Relaxed structures from a DFT study of these cases:
- a Ga vacancy near the interface of amorphous SiO2 on amorphous InGaZnO4
- a Ga vacancy with added H near the interface of amorphous SiO2 on amorphous InGaZnO4

They can include metastable forms and reference structures, such as a clean host or a free molecule. Learned potentials proposed many of the starting structures, and made any amorphous part.

A periodic cell (Ga19HIn20O150Si35Zn20, charge +4), relaxed in r2SCAN:
245
Lattice="11 0 0 0 11 0 0 0 26.3236" pbc="T T T"
O 7.631 10.006 0.148
Si 9.325 10.128 0.075
O 4.651 10.284 0.327
O 6.723 1.926 0.38
O 9.749 0.58 0.551
O 4.657 3.799 0.595
Zn 0.484 5.78 0.586
O 1.564 7.468 0.558
Ga 6.298 0.193 0.721
Zn 8.833 2.195 0.67
O 2.1 2.544 0.741
O 1.959 10.409 0.821
In 5.47 5.832 0.937
O 9.582 5.994 1.034
O 10.025 9.057 1.119
O 6.752 7.474 1.178
Zn 3.05 3.923 1.916
Ga 0.899 8.819 1.85
In 8.739 7.584 1.969
In 1.823 1.054 2.174
O 9.165 3.148 2.308
O 1.091 4.788 2.27
Zn 4.529 9.522 2.436
O 6.109 10.915 2.511
O 4.376 5.478 2.705
O 2.575 8.524 2.85
Ga 10.748 3.686 3.005
O 10.873 7.566 3.14
O 3.462 0.003 3.244
O 6.114 2.948 3.205
O 0.686 10.378 3.168
O 3.24 2.622 3.375
O 0.646 2.175 3.637
Zn 7.932 2.552 3.629
Zn 3.631 7.076 3.621
Ga 5.62 4.594 3.805
O 8.193 8.594 3.756
In 5.015 1.306 3.869
Zn 0.806 6.02 3.887
Zn 7.369 10.336 3.898
O 7.11 5.698 4.003
O 5.08 8.374 3.998
Ga 2.236 9.92 4.156
O 8.583 0.824 4.324
O 10.318 4.653 4.609
Zn 6.716 7.498 4.631
In 10.674 0.597 4.73
O 2.458 6.192 4.927
In 9.978 8.23 4.92
Ga 2.459 2.262 5.01
O 6.053 10.984 5.289
O 1.85 0.56 5.441
O 4.887 4.69 5.499
In 8.357 5.11 5.602
O 7.383 3.2 5.675
O 2.782 9.035 5.682
O 4.244 2.008 5.793
Zn 4.955 9.331 5.803
O 10.858 9.809 5.862
Ga 3.207 4.967 6.207
O 0.278 6.979 6.194
O 8.607 7.164 6.155
O 10.15 1.887 6.348
O 1.902 3.572 6.283
Zn 10.874 3.697 6.306
In 7.928 1.205 6.4
Ga 2.02 7.527 6.457
O 6.114 7.89 6.601
Ga 5.722 3.534 6.752
O 8.294 10.241 7.065
Ga 4.597 0.915 7.258
In 2.067 10.453 7.265
O 3.259 6.417 7.384
O 9.491 4.819 7.456
Ga 7.678 8.515 7.469
O 4.371 10.124 7.558
O 6.122 1.83 7.664
O 6.673 4.937 7.734
Ga 10.244 6.612 7.696
Zn 10.1 9.842 7.694
O 4.057 3.908 7.875
Zn 5.346 6.598 7.866
O 2.973 1.204 8.247
O 1.719 8.533 8.168
Zn 10.449 1.637 8.287
Ga 2.466 2.982 8.338
O 9.385 8.091 8.447
O 8.499 2.097 8.459
O 0.427 10.982 8.508
Ga 8.092 4.032 8.685
O 0.653 3.14 8.767
O 0.547 5.996 8.923
O 6.969 8.886 9.199
In 2.483 6.889 9.389
Ga 6.957 1.474 9.479
O 4.611 7.482 9.5
In 4.993 9.536 9.653
Zn 4.858 3.963 9.758
Ga 10.955 4.498 9.835
O 6.672 3.312 9.947
Zn 1.013 9.476 9.916
O 5.51 0.517 10.066
O 3.148 2.978 10.212
O 9.139 4.329 10.241
In 8.532 8.732 10.512
O 3.72 5.456 10.574
O 10.238 9.903 10.626
O 2.962 10.002 10.585
In 3.024 1.01 10.661
H 9.082 6.148 10.947
O 8.485 1.214 11.094
O 1.584 7.908 11.063
O 6.659 6.086 11.189
O 9.42 6.997 11.286
Ga 4.862 6.694 11.391
Ga 10.289 0.527 11.46
O 0.757 4.823 11.458
O 0.981 1.255 11.62
Zn 2.643 4.21 11.597
In 7.859 3.173 11.758
O 4.79 8.456 11.999
In 0.296 6.843 12.308
O 5.754 2.701 12.414
O 7.562 9.256 12.384
O 7.216 6.141 12.48
O 3.548 1.107 12.749
In 2.775 8.959 12.652
Zn 7.873 0.283 12.877
O 7.453 4.886 12.996
O 4.56 5.778 13.176
O 9.841 10.97 13.213
O 5.97 0.13 13.299
Si 5.051 1.492 13.318
Zn 0.512 4.113 13.321
Ga 5.807 9.217 13.412
O 2.448 4.345 13.526
O 2.185 7.022 13.478
O 10.344 8.341 13.497
Zn 8.472 7.954 13.566
In 1.627 1.26 13.74
O 8.22 2.229 13.679
O 10.311 5.561 13.691
O 1.267 10.133 13.706
O 10.851 2.494 13.942
Si 3.112 5.792 13.98
Si 10.684 9.822 14.029
In 5.653 4.114 14.199
O 4.098 9.327 14.399
O 6.721 7.996 14.539
O 4.928 2.274 14.723
Si 9.418 2.504 14.757
Si 9.747 5.453 15.209
O 9.124 3.974 15.387
O 8.632 6.638 15.386
O 6.286 5.426 15.539
O 2.147 1.877 15.6
O 3.4 5.803 15.556
O 10.171 9.935 15.555
Si 7.003 6.83 15.674
O 9.564 1.452 15.957
Si 4.075 9.717 16.009
O 0.009 5.625 16.174
O 5.349 10.678 16.208
O 2.724 10.489 16.445
O 7.814 10.696 16.633
Si 9.397 10.959 16.565
Si 2.455 1.029 16.942
O 4.458 3.842 16.915
O 4.279 8.45 16.973
Si 3.572 5.188 17.056
O 6.677 7.381 17.144
Si 6.428 0.233 17.273
O 6.285 1.852 17.348
O 2.087 4.897 17.633
Si 0.564 5.465 17.68
O 3.724 1.542 17.808
Si 4.937 2.611 17.86
Si 5.243 7.541 17.908
O 1.209 1.134 17.954
O 4.414 6.161 18.036
O 10.016 10.768 18.029
O 0.55 6.957 18.297
O 10.589 4.49 18.516
O 6.222 10.663 18.776
Si 10.97 0.738 18.906
O 10.072 2.029 19.28
O 5.234 3.18 19.343
O 5.649 8.168 19.341
O 2.529 8.043 19.679
Si 10.339 3.529 19.796
Si 1.053 7.367 19.767
Si 5.71 9.685 19.95
O 0.502 0.017 20.237
O 3.088 4.18 20.444
O 4.179 9.975 20.4
O 0.052 8.431 20.458
Si 4.661 3.93 20.646
O 0.654 3.474 20.728
O 9.099 4.068 20.71
O 1.149 6.031 20.664
O 5.312 5.401 20.883
Si 3.233 8.785 20.945
Si 1.71 4.602 21.146
Si 0.551 9.763 21.249
O 6.575 9.823 21.307
O 4.022 7.653 21.808
O 2.053 9.484 21.803
O 4.915 3.042 21.973
Si 5.02 6.418 22.107
Si 8.789 3.963 22.29
O 6.465 7.014 22.498
O 10.638 10.057 22.529
O 7.487 3.061 22.563
O 1.897 4.71 22.745
Si 6.6 10.408 22.834
O 5.943 0.88 22.914
O 8.899 8.1 22.857
Si 6.034 2.478 22.986
O 10.107 3.399 23.042
O 8.551 5.432 23.02
Si 7.881 6.912 23.219
O 8.172 10.633 23.18
O 4.385 5.54 23.349
Si 9.371 9.58 23.365
Si 2.941 5.031 23.918
O 5.924 9.445 23.939
O 5.713 2.953 24.512
Si 10.575 3.412 24.587
O 0.738 2.319 24.817
O 2.982 3.661 24.809
O 2.408 6.295 24.806
O 7.644 6.958 24.846
O 9.752 9.579 24.941
O 2.846 9.065 25.132
O 2.997 0.9 25.218
O 10.914 4.916 25.18
Si 2.238 2.354 25.44
O 9.17 3.177 25.413
In 8.729 5.295 25.633
In 6.253 8.426 25.651
Si 2.779 7.55 25.756
Si 3.096 10.446 25.967
Si 5.941 3.247 26.075
O 6.903 4.564 26.317
O 4.341 7.31 26.264

A periodic cell (Ga19HIn20O150Si35Zn20, charge +2), relaxed in r2SCAN:
245
Lattice="11 0 0 0 11 0 0 0 26.3236" pbc="T T T"
O 6.894 4.567 0.011
Si 9.336 10.13 0.09
O 7.636 10.001 0.163
O 4.649 10.299 0.326
O 6.71 1.925 0.365
O 9.76 0.581 0.534
O 4.644 3.8 0.59
Zn 0.484 5.776 0.594
O 1.568 7.469 0.557
Ga 6.303 0.194 0.725
Zn 8.839 2.193 0.653
O 2.096 2.545 0.747
O 1.963 10.419 0.823
In 5.464 5.834 0.949
O 9.589 5.997 1.057
O 10.032 9.051 1.13
O 6.761 7.466 1.171
Zn 3.046 3.924 1.93
Ga 0.894 8.813 1.864
In 8.746 7.583 1.978
In 1.827 1.054 2.186
O 9.173 3.155 2.294
O 1.101 4.788 2.276
Zn 4.539 9.523 2.443
O 6.118 10.919 2.512
O 4.377 5.47 2.711
O 2.569 8.522 2.848
Ga 10.744 3.686 3.001
O 6.119 2.941 3.198
O 10.881 7.562 3.151
O 0.693 10.381 3.169
O 3.47 0.001 3.251
O 3.25 2.619 3.383
O 0.656 2.18 3.641
Zn 7.947 2.55 3.615
Zn 3.633 7.079 3.628
Ga 5.628 4.584 3.806
O 8.196 8.591 3.757
In 5.027 1.301 3.887
Zn 0.808 6.014 3.904
Zn 7.384 10.34 3.896
O 7.111 5.695 4.003
O 5.085 8.369 3.976
Ga 2.24 9.914 4.16
O 8.605 0.821 4.315
O 10.32 4.657 4.606
Zn 6.71 7.498 4.624
In 10.684 0.597 4.734
O 2.469 6.184 4.93
In 9.983 8.23 4.926
Ga 2.471 2.258 5.022
O 6.08 0 5.293
O 1.857 0.558 5.445
O 4.893 4.673 5.499
In 8.347 5.111 5.62
O 7.392 3.194 5.662
O 2.789 9.029 5.68
O 4.244 1.995 5.807
Zn 4.975 9.345 5.798
O 10.877 9.803 5.853
Ga 3.22 4.966 6.215
O 0.292 6.974 6.194
O 8.616 7.164 6.15
O 10.166 1.892 6.341
O 1.913 3.575 6.287
Zn 10.884 3.7 6.297
In 7.925 1.193 6.385
Ga 2.032 7.527 6.466
O 6.123 7.889 6.586
Ga 5.738 3.536 6.762
O 8.311 10.235 7.053
Ga 4.61 0.917 7.291
In 2.093 10.45 7.272
O 9.518 4.82 7.449
O 3.272 6.416 7.387
Ga 7.692 8.511 7.449
O 4.362 10.127 7.566
O 6.138 1.837 7.657
O 6.718 4.954 7.689
Ga 10.27 6.607 7.704
Zn 10.117 9.843 7.688
O 4.077 3.912 7.89
Zn 5.367 6.612 7.873
O 1.729 8.527 8.172
O 2.98 1.214 8.26
Zn 10.467 1.637 8.277
O 8.519 2.091 8.442
Ga 2.481 2.99 8.354
O 9.406 8.087 8.437
O 0.447 10.982 8.498
Ga 8.115 4.031 8.678
O 0.666 3.141 8.771
O 0.576 5.99 8.923
O 6.973 8.864 9.169
In 2.51 6.891 9.404
Ga 6.993 1.474 9.488
O 4.622 7.48 9.501
In 5.004 9.53 9.653
Zn 4.867 3.941 9.807
Ga 10.966 4.499 9.841
O 6.695 3.329 9.901
Zn 1.015 9.482 9.918
O 5.535 0.508 10.023
O 3.142 2.984 10.227
O 9.155 4.325 10.229
In 8.528 8.727 10.486
O 3.741 5.456 10.59
O 10.226 9.916 10.599
O 2.971 10.007 10.588
In 3.018 1.014 10.684
H 9.049 6.157 10.98
O 8.474 1.233 11.079
O 1.58 7.913 11.062
O 6.706 6.149 11.231
O 9.43 7.003 11.276
Ga 4.905 6.671 11.43
Ga 10.275 0.532 11.453
O 0.768 4.828 11.462
O 0.974 1.241 11.618
Zn 2.661 4.219 11.624
In 7.811 3.194 11.764
O 4.784 8.449 12.008
O 5.727 2.68 12.299
In 0.298 6.841 12.312
O 7.545 9.264 12.331
O 7.212 6.161 12.579
In 2.775 8.954 12.655
O 3.539 1.133 12.764
Zn 7.851 0.281 12.852
O 7.458 4.839 13.039
O 4.54 5.77 13.19
O 9.817 10.959 13.196
O 5.951 0.138 13.279
Si 5.068 1.537 13.287
Zn 0.498 4.108 13.322
Zn 8.434 7.86 13.436
Ga 5.808 9.232 13.408
O 2.425 4.35 13.546
O 2.173 7.024 13.481
O 10.307 8.327 13.481
O 8.183 2.206 13.682
O 10.307 5.564 13.697
O 1.238 10.115 13.69
In 1.612 1.252 13.753
O 10.807 2.484 13.887
Si 3.1 5.793 13.992
Si 10.652 9.806 14.01
In 5.71 4.144 14.227
O 4.092 9.324 14.403
O 6.765 8.069 14.547
O 5.004 2.307 14.697
Si 9.396 2.492 14.734
Si 9.73 5.446 15.209
O 9.113 3.962 15.379
O 8.627 6.63 15.407
O 10.151 9.929 15.541
O 2.064 1.877 15.602
O 6.224 5.531 15.551
O 3.356 5.833 15.572
Si 7.006 6.891 15.681
O 9.568 1.448 15.943
Si 4.064 9.727 16.009
O 0.001 5.598 16.176
O 5.344 10.681 16.209
O 2.711 10.495 16.433
Si 9.393 10.959 16.555
O 7.81 10.712 16.652
Si 2.426 1.042 16.921
O 4.442 3.856 16.906
O 4.263 8.468 16.988
Si 3.581 5.212 17.058
O 6.7 7.473 17.15
Si 6.415 0.242 17.274
O 6.275 1.861 17.349
O 2.099 4.931 17.663
Si 0.562 5.453 17.679
O 3.713 1.541 17.781
Si 4.912 2.615 17.835
Si 5.257 7.567 17.9
O 1.22 1.119 17.987
O 4.445 6.176 18.028
O 10.022 10.755 18.015
O 0.503 6.944 18.305
O 10.603 4.458 18.514
O 6.201 10.675 18.782
Si 10.975 0.713 18.906
O 10.069 1.999 19.293
O 5.212 3.175 19.328
O 5.639 8.177 19.352
O 2.497 8.034 19.671
Si 10.347 3.499 19.792
Si 1.026 7.351 19.768
Si 5.692 9.695 19.956
O 0.478 10.981 20.244
O 4.155 9.969 20.401
O 3.091 4.181 20.463
O 0.026 8.402 20.481
Si 4.665 3.92 20.638
O 0.662 3.451 20.727
O 9.106 4.047 20.699
O 1.134 6.012 20.659
O 5.324 5.388 20.88
Si 3.215 8.77 20.934
Si 1.704 4.591 21.15
Si 0.533 9.739 21.262
O 6.552 9.841 21.314
O 4.007 7.632 21.788
O 2.038 9.455 21.808
O 4.931 3.027 21.961
Si 5.013 6.407 22.099
Si 8.796 3.958 22.282
O 6.449 7.013 22.504
O 7.498 3.046 22.556
O 10.636 10.036 22.551
O 1.881 4.712 22.748
O 5.943 0.879 22.948
O 8.88 8.098 22.859
Si 6.596 10.404 22.851
Si 6.043 2.478 22.991
O 10.119 3.417 23.038
O 8.542 5.434 22.971
Si 7.872 6.899 23.215
O 8.17 10.63 23.184
O 4.373 5.524 23.334
Si 9.36 9.571 23.381
Si 2.928 5.035 23.919
O 5.92 9.435 23.948
O 5.715 2.982 24.506
Si 10.558 3.431 24.596
O 0.719 2.328 24.828
O 2.966 3.666 24.81
O 2.416 6.314 24.792
O 7.642 6.93 24.841
O 9.74 9.551 24.954
O 2.847 9.074 25.136
O 2.985 0.908 25.213
O 10.919 4.92 25.194
Si 2.22 2.36 25.447
O 9.134 3.183 25.379
In 8.735 5.287 25.672
In 6.272 8.422 25.654
Si 2.782 7.558 25.759
Si 3.097 10.457 25.971
Si 5.933 3.253 26.077
O 4.343 7.314 26.266

A periodic cell (Ga19HIn20O150Si35Zn20, charge +3, net moment 1 μB), relaxed in r2SCAN:
245
Lattice="11 0 0 0 11 0 0 0 26.3236" pbc="T T T"
Si 9.307 10.062 0.124
O 7.621 9.941 0.209
O 4.727 10.241 0.16
O 6.74 1.869 0.372
O 9.749 0.53 0.524
O 4.67 3.72 0.548
O 1.572 7.446 0.503
Zn 8.843 2.148 0.603
Zn 0.46 5.773 0.591
Ga 6.287 0.145 0.726
O 2.183 2.485 0.729
O 2.056 10.374 0.805
In 5.421 5.765 0.865
O 9.538 5.991 0.987
O 6.611 7.466 1.167
O 10.007 9.019 1.186
Zn 3.056 3.852 1.948
In 8.603 7.558 1.854
Ga 0.973 8.72 1.853
In 1.899 0.983 2.174
O 9.097 3.185 2.211
O 1.109 4.711 2.196
O 6.094 10.811 2.51
Zn 4.636 9.39 2.597
O 4.367 5.399 2.666
O 2.778 8.449 2.81
Ga 10.751 3.593 2.871
O 0.066 7.443 3.051
O 6.068 2.854 3.176
O 0.761 10.22 3.15
O 3.527 10.94 3.288
O 0.506 2.002 3.381
O 3.189 2.548 3.452
Zn 7.904 2.453 3.498
Zn 3.752 6.995 3.702
O 8.223 8.537 3.673
Ga 5.618 4.527 3.772
O 7.074 5.661 3.94
Zn 0.907 5.887 3.884
Zn 7.43 10.27 3.859
In 5.048 1.222 3.974
Ga 2.298 9.825 4.126
O 5.207 8.259 4.221
O 8.582 0.801 4.279
O 10.431 4.502 4.511
In 10.681 0.565 4.668
In 10.056 8.143 4.718
Zn 6.908 7.441 4.852
O 2.527 6.129 4.952
Ga 2.573 2.179 5.154
In 8.476 4.949 5.338
O 6.203 10.901 5.277
O 1.778 0.53 5.425
O 4.847 4.569 5.454
O 7.359 3.164 5.596
O 2.791 9.014 5.677
O 10.673 9.771 5.75
O 4.266 1.839 5.913
O 8.727 6.974 5.904
Zn 5.026 9.34 5.902
O 0.333 6.984 6.048
O 1.889 3.533 6.298
Zn 10.874 3.563 6.32
Ga 3.224 4.935 6.271
In 7.954 1.246 6.404
O 10.128 1.764 6.381
Ga 2.047 7.506 6.467
Ga 5.736 3.52 6.727
O 6.262 7.973 6.877
O 9.482 4.717 7.239
In 2.068 10.447 7.266
O 3.309 6.429 7.42
Ga 10.148 6.49 7.383
O 8.235 10.403 7.403
Zn 10.075 9.87 7.55
Ga 4.551 0.956 7.646
O 6.164 1.864 7.612
O 4.342 10.117 7.573
O 6.552 4.933 7.752
O 3.993 3.877 7.866
Ga 7.463 8.843 7.945
Zn 5.34 6.583 7.953
O 1.688 8.54 8.102
O 2.778 1.235 8.254
Zn 10.347 1.636 8.438
Ga 2.356 3.023 8.369
O 9.245 7.962 8.364
O 8.466 2.244 8.529
O 0.349 10.93 8.468
Ga 7.994 4.129 8.71
O 0.496 6.078 8.692
O 0.55 3.196 8.786
H 9.331 7.774 9.319
In 2.37 6.981 9.406
Ga 6.799 1.576 9.453
O 5.08 0.711 9.634
O 4.639 7.526 9.583
Zn 4.764 4.092 9.747
Ga 10.783 4.673 9.675
O 6.972 9.205 9.675
In 4.84 9.591 9.803
O 6.558 3.382 10.025
O 9.018 4.922 9.964
Zn 0.881 9.698 10.018
O 3.077 3.08 10.212
O 2.807 10.092 10.521
O 3.568 5.563 10.61
In 3.073 1.114 10.751
O 10.365 10.619 10.881
O 7.584 0.911 10.989
O 1.406 8.047 11.026
In 8.381 9.966 11.046
O 0.589 5.083 11.319
O 6.537 5.87 11.332
O 9.805 2.661 11.509
Zn 2.366 4.283 11.544
Ga 4.769 6.757 11.481
O 9.213 7.806 11.526
In 7.757 2.885 11.858
Ga 10.676 1.092 11.998
O 4.763 8.578 12.044
O 1.434 1.706 12.136
O 6.876 5.066 12.319
In 0.196 6.997 12.358
O 3.978 0.472 12.496
O 5.796 2.614 12.693
Zn 10.634 4.006 12.65
In 2.755 9.208 12.68
O 7.523 9.628 12.918
O 4.366 5.813 13.168
O 9.868 0.154 13.442
Si 4.981 1.343 13.396
O 2.241 4.378 13.502
O 2.069 7.108 13.485
Zn 8.421 7.94 13.463
O 10.072 5.642 13.602
O 10.3 8.48 13.635
Ga 5.745 9.274 13.599
O 1.3 10.23 13.715
Zn 7.899 0.359 13.934
O 5.966 0.235 14.035
O 8.23 2.303 13.979
Si 2.911 5.821 13.961
O 10.854 2.794 14.142
Si 10.777 9.961 14.141
In 1.928 2.243 14.166
In 5.276 4.103 14.162
O 6.583 7.66 14.228
O 4.096 2.308 14.405
O 4.061 9.268 14.52
Si 9.469 2.668 14.996
Si 9.721 5.572 15.203
O 6.452 5.154 15.332
O 8.576 6.717 15.434
O 3.365 5.694 15.512
Si 6.916 6.665 15.494
O 9.13 4.128 15.597
O 10.338 10.068 15.706
O 1.788 2.034 16.143
O 0.039 5.811 16.094
Si 3.965 9.658 16.12
O 9.668 1.593 16.175
O 7.857 10.818 16.41
O 5.353 10.394 16.459
O 2.706 10.587 16.47
Si 9.466 0.057 16.649
O 4.375 3.745 16.863
O 6.416 7.327 16.862
Si 3.506 5.11 17.037
O 3.973 8.341 17.043
Si 2.353 1.002 17.22
O 6.187 1.779 17.226
Si 6.486 0.178 17.259
O 2.014 4.88 17.603
Si 0.529 5.548 17.619
Si 5.115 7.487 17.819
Si 4.9 2.561 17.863
O 3.697 1.501 17.996
O 4.376 6.057 18.015
O 9.84 10.803 18.18
O 0.604 7.017 18.283
O 1.251 0.788 18.372
O 10.509 4.601 18.448
O 6.54 10.659 18.79
Si 10.831 0.704 19.111
O 10.041 2.11 19.247
O 5.712 8.158 19.171
O 5.338 3.203 19.28
O 2.626 8.126 19.606
Si 10.311 3.619 19.728
Si 1.184 7.397 19.732
Si 5.878 9.638 19.865
O 4.354 10.01 20.285
O 3.127 3.995 20.401
O 0.08 0.039 20.549
O 0.185 8.407 20.5
O 0.65 3.539 20.613
Si 4.718 3.894 20.601
O 1.383 6.042 20.577
O 9.117 4.156 20.709
O 5.236 5.418 20.814
Si 3.341 8.887 20.853
Si 1.783 4.566 21.066
O 6.713 9.691 21.242
Si 0.586 9.736 21.35
O 4.08 7.731 21.747
O 2.179 9.672 21.66
O 5.042 3.023 21.922
Si 5.002 6.434 22.052
Si 8.848 3.955 22.291
O 6.481 6.933 22.441
O 7.589 2.995 22.546
O 1.917 4.647 22.671
Si 6.757 10.338 22.748
O 6.083 0.811 22.791
O 10.867 9.749 22.779
Si 6.132 2.407 22.936
O 8.909 8.005 22.875
O 10.192 3.411 23.006
O 8.542 5.375 23.097
O 8.341 10.571 23.064
Si 7.849 6.862 23.245
O 4.354 5.559 23.288
Si 9.441 9.45 23.418
Si 2.922 5.022 23.863
O 6.08 9.391 23.855
O 5.766 2.845 24.468
Si 10.609 3.391 24.571
O 2.347 6.3 24.701
O 0.77 2.302 24.825
O 2.991 3.666 24.778
O 7.57 6.918 24.859
O 9.681 9.438 25.012
O 2.849 9.049 25.07
O 3.024 0.882 25.162
O 10.922 4.885 25.188
O 9.179 3.12 25.34
Si 2.281 2.338 25.426
In 8.726 5.239 25.582
In 6.175 8.433 25.622
Si 2.759 7.526 25.674
Si 3.144 10.424 25.91
Si 5.96 3.178 26.035
O 4.317 7.233 26.144
O 6.901 4.511 26.268

A periodic cell (Ga19HIn20O150Si35Zn20), relaxed in r2SCAN:
245
Lattice="11 0 0 0 11 0 0 0 26.3236" pbc="T T T"
Si 9.331 10.081 0.093
O 9.873 0.548 0.287
O 7.667 10.047 0.254
O 6.84 2.009 0.507
Zn 8.978 2.148 0.598
O 4.669 3.795 0.632
Zn 0.469 5.903 0.573
O 1.51 7.634 0.567
Ga 6.34 0.268 0.702
O 2.066 2.621 0.748
In 5.405 5.9 0.929
O 9.58 6.061 1.057
O 6.767 7.463 1.077
O 3.034 10.639 1.081
O 9.955 9.044 1.192
Zn 2.987 4.025 1.939
In 8.649 7.556 2.075
Ga 0.658 8.764 2.078
In 1.989 1.112 2.217
O 9.199 3.201 2.194
O 1.082 4.927 2.253
O 5.866 10.964 2.432
Zn 4.159 9.664 2.546
O 4.256 5.55 2.67
O 0.683 10.58 2.835
Ga 10.758 3.77 2.918
O 2.289 8.549 3.037
O 6.063 3.029 3.2
O 3.235 2.627 3.301
O 10.624 7.612 3.271
Zn 7.895 2.642 3.452
O 0.639 2.279 3.562
O 3.345 0.019 3.71
Zn 3.525 7.153 3.675
O 8.046 8.729 3.702
Ga 5.537 4.68 3.775
O 7.019 5.808 3.774
Zn 7.278 10.456 3.771
In 4.983 1.376 3.906
O 4.965 8.451 3.919
Zn 0.675 6.141 3.965
O 8.548 0.941 4.212
Ga 1.877 9.966 4.345
O 10.237 4.739 4.509
Zn 6.605 7.584 4.608
In 10.628 0.774 4.658
Ga 2.44 2.339 4.995
O 2.318 6.347 4.97
In 9.7 8.477 5.112
O 6.169 0.143 5.272
O 0.169 9.847 5.298
In 8.306 5.173 5.386
O 4.826 4.883 5.463
O 1.668 0.79 5.59
O 4.215 2.152 5.744
O 7.309 3.387 5.659
Zn 4.841 9.522 5.699
O 2.745 9.128 5.801
O 1.772 3.782 5.927
O 8.314 7.137 5.929
Zn 10.878 3.773 6.174
Ga 3.103 5.035 6.215
In 7.835 1.304 6.299
O 10.011 2.053 6.279
O 0.075 7.154 6.288
Ga 1.872 7.646 6.49
O 5.939 8.062 6.535
O 8.629 9.778 6.665
Ga 5.684 3.774 6.8
Ga 4.552 1.245 7.326
O 9.532 4.95 7.345
O 3.053 6.486 7.412
Ga 7.538 8.443 7.426
O 4.365 10.427 7.428
In 2.088 10.58 7.355
O 6.161 2.095 7.63
O 3.894 4.016 7.717
Zn 5.038 6.78 7.702
O 6.374 5.28 7.754
Ga 10.216 6.712 7.841
Zn 10.617 1.803 8.158
O 1.569 8.579 8.201
O 8.63 1.108 8.325
O 2.935 1.4 8.263
Zn 9.586 10.282 8.257
O 0.378 0.055 8.421
Ga 2.578 3.154 8.627
O 8.741 7.476 8.574
O 0.733 3.338 8.69
O 9.105 4.452 8.68
O 0.364 6.137 9.13
O 6.972 9.329 9.076
Ga 7.294 5.012 9.308
O 4.511 7.84 9.29
In 4.915 9.879 9.431
Ga 7.273 1.409 9.492
In 2.351 6.991 9.464
O 5.583 0.817 9.926
Ga 10.853 4.484 9.912
Zn 0.937 9.497 9.883
O 6.929 3.307 10.055
O 9.918 9.767 10.182
O 2.915 10.191 10.184
O 3.206 2.931 10.439
O 3.68 5.704 10.448
In 8.233 8.361 10.496
Zn 5.101 2.656 10.56
O 6.752 6.288 10.579
Ga 5.004 6.894 10.844
In 2.477 0.999 10.906
O 8.293 1.012 11.141
O 0.505 1.348 11.187
O 9.721 3.725 11.162
O 1.537 8.051 11.175
Ga 10.054 0.299 11.268
O 1.013 4.928 11.357
Zn 2.9 4.452 11.663
O 9.291 7.123 11.772
In 8 3.002 11.997
O 4.554 8.186 12.114
H 6.954 5.298 12.164
In 0.249 6.752 12.323
O 5.808 2.397 12.368
O 7.335 9.056 12.366
Zn 0.066 3.768 12.679
O 3.447 1.18 12.815
O 7.299 4.782 12.923
Zn 7.783 10.986 12.92
O 9.793 10.552 12.972
In 2.552 8.566 13.051
O 4.261 4.976 13.176
Zn 8.185 7.351 13.256
O 5.815 10.911 13.331
Si 5 1.33 13.353
Ga 5.676 8.974 13.37
O 2.169 6.51 13.502
O 2.062 3.842 13.718
O 10.367 5.382 13.675
O 0.405 8.447 13.653
O 8.212 1.892 13.844
O 1.365 10.738 13.786
O 10.816 2.343 13.959
Si 10.947 9.959 13.986
Si 2.912 5.206 14.09
In 5.765 3.949 14.215
In 1.878 1.745 14.272
O 6.576 7.589 14.389
O 4.01 9.124 14.523
O 4.943 2.133 14.744
Si 9.44 2.359 14.823
Si 9.774 5.301 15.153
O 9.071 3.856 15.345
O 8.63 6.487 15.317
O 10.257 9.993 15.465
O 3.353 5.425 15.623
Si 6.993 6.599 15.641
O 6.312 5.175 15.689
O 9.675 1.459 16.136
Si 4.071 9.612 16.094
O 10.975 5.485 16.209
O 5.389 10.532 16.194
O 2.026 1.943 16.256
O 7.887 10.648 16.502
Si 9.479 10.91 16.544
O 2.764 10.435 16.55
O 6.682 7.313 17.056
O 4.269 8.371 17.093
Si 6.505 0.104 17.204
O 4.389 3.603 17.171
Si 3.562 4.977 17.161
Si 2.498 0.862 17.324
O 6.324 1.709 17.399
Si 0.536 5.377 17.706
O 2.064 4.828 17.775
Si 5.288 7.403 17.894
Si 4.994 2.398 18.045
O 4.455 6.025 18.02
O 10.029 10.642 18.033
O 3.859 1.252 18.128
O 0.516 6.89 18.302
O 1.39 0.68 18.48
O 10.548 4.431 18.567
O 6.41 10.447 18.675
Si 10.907 0.533 19.066
O 10.122 1.932 19.265
O 5.75 7.995 19.339
O 5.378 2.971 19.517
O 2.564 8.06 19.56
Si 1.156 7.269 19.725
Si 10.324 3.429 19.812
Si 5.858 9.541 19.877
O 4.331 9.901 20.291
O 3.089 3.773 20.54
O 1.443 5.899 20.512
O 0.03 10.826 20.504
O 0.169 8.213 20.587
O 9.05 3.913 20.705
O 0.613 3.437 20.78
Si 4.681 3.727 20.755
Si 3.301 8.784 20.818
O 5.149 5.275 20.883
Si 1.775 4.469 21.151
O 6.742 9.788 21.194
Si 0.564 9.585 21.37
O 2.161 9.57 21.648
O 4.009 7.624 21.715
O 4.982 2.945 22.131
Si 4.981 6.377 22.056
Si 8.797 3.908 22.303
O 6.47 6.906 22.313
O 7.554 2.954 22.658
O 1.927 4.765 22.735
Si 6.823 10.317 22.739
O 8.887 7.995 22.785
O 10.894 9.66 22.819
O 8.507 5.387 22.928
O 6.099 0.752 22.956
O 10.16 3.455 23.035
O 8.412 10.581 23.018
Si 6.121 2.353 23.104
Si 7.822 6.849 23.156
O 4.375 5.611 23.377
Si 9.435 9.396 23.41
O 6.258 9.203 23.733
Si 2.905 5.18 23.948
O 5.764 2.811 24.621
Si 10.587 3.535 24.594
O 0.76 2.446 24.804
O 2.39 6.508 24.754
O 7.563 6.888 24.766
O 2.957 3.848 24.888
O 9.591 9.314 25.009
O 3.005 1.054 25.154
O 10.927 5.036 25.161
O 2.833 9.264 25.178
O 9.176 3.266 25.386
Si 2.241 2.486 25.46
In 6.31 8.519 25.634
In 8.709 5.354 25.693
Si 2.739 7.733 25.787
Si 3.455 10.633 25.845
O 5.096 10.475 25.904
Si 5.984 3.263 26.162
O 6.865 4.633 26.31
O 4.286 7.446 26.303
